Relaxed structures: InAs/In0.25Al0.75As0.5625Sb0.4375 on InAs0.5P0.5(001)

Each layer is strained to the substrate's lattice, and an alloy is one quasirandom cell.

Bulk In0.25Al0.75As0.5625Sb0.4375, strained in its (001) plane (12 Al, 9 As, 4 In and 7 Sb atoms), relaxed in r2SCAN+rVV10:
32
Lattice="8.4655 0 0 0 8.4655 0 0 0 11.9191" pbc="T T T"
In 4.356 0.108 0.715
Al 4.281 4.152 0.806
In 8.331 8.453 0.839
Al 8.436 4.237 0.926
As 2.149 4.278 2.182
As 6.33 4.197 2.275
Sb 2.154 8.395 2.369
As 6.296 0.028 2.471
Al 6.262 6.3 3.654
Al 6.343 2.159 3.75
Al 2.229 6.179 3.767
In 2.091 2.242 3.874
As 4.292 6.208 5.129
As 4.369 2.229 5.203
Sb 8.43 6.325 5.21
As 8.299 2.142 5.277
Al 4.371 4.231 6.609
In 4.323 8.442 6.591
Al 8.334 0.109 6.701
Al 8.321 4.131 6.714
Sb 2.146 4.195 8.079
As 6.311 4.214 8.128
As 6.396 0.034 8.236
Sb 2.054 0.052 8.212
Al 6.357 6.313 9.466
Al 6.267 2.177 9.586
Al 2.101 6.311 9.651
Al 2.244 2.174 9.778
Sb 8.433 2.228 11.147
As 4.31 2.253 11.124
Sb 8.397 6.23 11.129
Sb 4.294 6.259 11.104

A superlattice of the two layers (17 Al, 39 As, 31 In and 9 Sb atoms), relaxed in r2SCAN:
96
Lattice="8.4655 0 0 0 8.4655 0 0 0 36.4768" pbc="T T T"
In 8.453 0.042 0.73
In 4.246 8.44 0.669
In 4.276 4.239 0.76
In 8.422 4.185 0.826
As 2.133 0.006 2.251
As 2.134 4.216 2.29
As 6.333 8.45 2.284
As 6.33 4.234 2.378
In 2.138 2.103 3.848
In 2.117 6.353 3.825
In 6.33 2.086 3.871
In 6.348 6.367 3.884
As 0.008 2.107 5.394
As 4.228 2.107 5.433
As 0.016 6.353 5.408
As 4.217 6.353 5.412
In 0.006 0.001 6.962
In 0.004 4.227 6.957
In 4.23 4.236 6.972
In 4.228 8.457 6.977
As 2.113 -0.001 8.521
As 2.113 4.233 8.53
As 6.354 4.234 8.524
As 6.354 8.464 8.515
In 2.115 2.107 10.076
In 6.351 2.109 10.078
In 2.116 6.358 10.078
In 6.351 6.356 10.08
As 0.004 2.097 11.634
As 4.23 2.097 11.63
As 0.004 6.374 11.633
As 4.231 6.37 11.636
In 0.017 4.237 13.146
In 0.002 0.002 13.229
In 4.232 0.005 13.228
In 4.217 4.23 13.152
As 2.113 4.24 14.717
As 6.353 4.23 14.657
As 2.117 0.001 14.806
As 6.35 0.009 14.795
In 2.103 2.158 16.315
In 6.366 2.185 16.284
In 2.121 6.315 16.329
In 6.344 6.288 16.262
As 4.249 2.26 17.84
As 8.432 6.233 17.847
As 8.453 2.233 17.887
As 4.265 6.238 17.862
In 4.328 0.03 19.232
Al 4.253 4.236 19.318
Al 8.447 4.253 19.317
In 8.363 8.45 19.277
As 6.353 4.219 20.714
As 2.115 4.307 20.66
As 6.325 0.019 20.919
Sb 2.133 8.385 20.878
Al 6.285 6.3 22.123
Al 6.349 2.168 22.192
In 2.087 2.261 22.337
Al 2.203 6.175 22.27
As 4.299 6.209 23.59
As 8.295 2.144 23.744
As 4.375 2.232 23.657
Sb 8.42 6.326 23.717
Al 4.372 4.23 25.075
In 4.321 8.445 25.06
Al 8.331 0.118 25.182
Al 8.317 4.124 25.196
Sb 2.148 4.192 26.556
As 6.307 4.209 26.603
As 6.394 0.035 26.713
Sb 2.053 0.052 26.694
Al 6.359 6.309 27.94
Al 6.269 2.176 28.063
Al 2.099 6.308 28.135
Al 2.242 2.176 28.262
Sb 8.427 2.234 29.637
As 4.316 2.251 29.596
Sb 8.39 6.22 29.617
Sb 4.3 6.256 29.578
In 4.367 0.108 31.107
Al 4.289 4.146 31.198
In 8.314 8.451 31.24
Al 8.425 4.234 31.353
As 2.17 4.268 32.569
As 6.304 4.191 32.714
Sb 2.156 8.395 32.736
As 6.289 0.03 32.891
Al 2.266 6.182 34.128
Al 6.227 6.305 34.09
Al 6.33 2.149 34.209
In 2.11 2.23 34.261
Sb 0.005 6.296 35.515
As 4.256 6.29 35.575
As 4.34 2.149 35.664
As 8.338 2.158 35.656
